Relaxed surfaces of Li2SbBiO6 (P2221)

Miller indices refer to the conventional cell with roughly a = 8.7 Å, b = 5.3 Å, c = 5.0 Å. A slab's termination, or an adsorbate's site, needn't be the most stable one. Unless it was free, the lattice is the bulk crystal's, which may come from another functional.

A (100) slab (8 Bi, 16 Li, 48 O and 8 Sb atoms), relaxed in r2SCAN:
80
Lattice="4.9457 0 0 0 10.6161 0 0 0 32.0208" pbc="T T F"
O 0.488 7.494 7.279
O 4.458 8.43 7.279
Bi 2.473 2.654 8.509
Li 0.192 5.865 8.489
Li 4.753 10.059 8.489
Bi 2.473 7.962 8.594
O 3.391 6.077 8.757
O 1.555 9.847 8.757
O 3.718 0.874 8.952
O 1.228 4.434 8.952
O 1.479 1.688 10.123
O 3.467 3.62 10.123
O 1.356 6.989 10.134
O 3.589 8.935 10.134
Sb 2.567 0.05 10.312
Sb 2.378 5.258 10.312
Li 0 2.654 10.946
Li 0 7.962 11.209
O 3.657 6.121 11.586
O 1.288 9.804 11.586
O 3.732 0.865 11.693
O 1.214 4.444 11.693
Li 2.473 2.654 12.096
Li 2.473 7.962 12.134
Sb 0.059 0.009 12.937
Sb 4.887 5.299 12.937
O 1.074 1.692 13.047
O 3.871 3.616 13.047
O 0.988 6.983 12.977
O 3.958 8.942 12.977
O 3.833 6.208 14.411
O 1.112 9.716 14.411
O 3.95 0.834 14.487
O 0.996 4.474 14.487
Bi 0 2.654 14.616
Bi 0 7.962 14.596
Li 2.457 5.323 15.441
Li 2.489 10.601 15.441
O 1.249 1.709 16.022
O 3.697 3.599 16.022
O 1.224 7.017 15.999
O 3.722 8.907 15.999
Li 0.016 0.015 16.58
Li 4.93 5.293 16.58
Bi 2.473 2.654 17.424
Bi 2.473 7.962 17.404
O 3.468 6.142 17.534
O 1.477 9.782 17.534
O 3.585 0.9 17.61
O 1.36 4.408 17.61
O 1.485 1.675 19.044
O 3.461 3.634 19.044
O 1.399 7 18.974
O 3.547 8.924 18.974
Sb 2.414 5.317 19.084
Sb 2.532 10.607 19.084
Li 0 2.654 19.887
Li 0 7.962 19.924
O 3.687 6.173 20.328
O 1.259 9.752 20.328
O 3.761 0.813 20.435
O 1.185 4.496 20.435
Li 2.473 2.654 20.811
Li 2.473 7.962 21.075
Sb 4.851 5.358 21.709
Sb 0.095 10.566 21.709
O 1.117 1.681 21.887
O 3.829 3.627 21.887
O 0.994 6.997 21.897
O 3.952 8.928 21.897
O 3.701 6.182 23.068
O 1.245 9.742 23.068
O 4.028 0.769 23.264
O 0.918 4.539 23.264
Bi 0 2.654 23.426
Li 2.281 0.557 23.532
Li 2.665 4.751 23.532
Bi 0 7.962 23.512
O 1.985 2.186 24.742
O 2.961 3.122 24.742

A (100) slab (4 Bi, 8 Li, 24 O and 4 Sb atoms), relaxed in r2SCAN with the first 20 atoms held:
40
Lattice="4.9457 0 0 0 5.3081 0 0 0 31.1952" pbc="T T F"
Li 0 2.654 11.743
O 3.709 0.839 12.198
O 1.236 4.469 12.198
Li 2.473 2.654 12.653
Sb 0 0 13.51
O 1.029 1.686 13.59
O 3.917 3.622 13.59
O 3.889 0.866 15.02
O 1.057 4.442 15.02
Bi 0 2.654 15.185
Li 2.473 0 16.01
O 1.236 1.707 16.588
O 3.709 3.601 16.588
Li 0 0 17.165
Bi 2.473 2.654 17.991
O 3.53 0.866 18.156
O 1.416 4.442 18.156
O 1.444 1.686 19.586
O 3.502 3.622 19.586
Sb 2.473 0 19.666
Li 2.473 0 7.782
O 1.354 1.523 7.827
O 3.592 3.785 7.827
Li 0 0 8.538
Bi 2.473 2.654 9.11
O 3.558 0.85 9.403
O 1.388 4.458 9.403
O 1.469 1.702 10.8
O 3.477 3.606 10.8
Sb 2.473 0 10.885
Li 0 2.654 20.484
O 3.723 0.835 20.966
O 1.223 4.473 20.966
Li 2.473 2.654 21.468
Sb 0 0 22.299
O 1.036 1.695 22.418
O 3.909 3.613 22.418
O 3.816 0.856 23.739
O 1.129 4.452 23.739
Bi 0 2.654 23.968
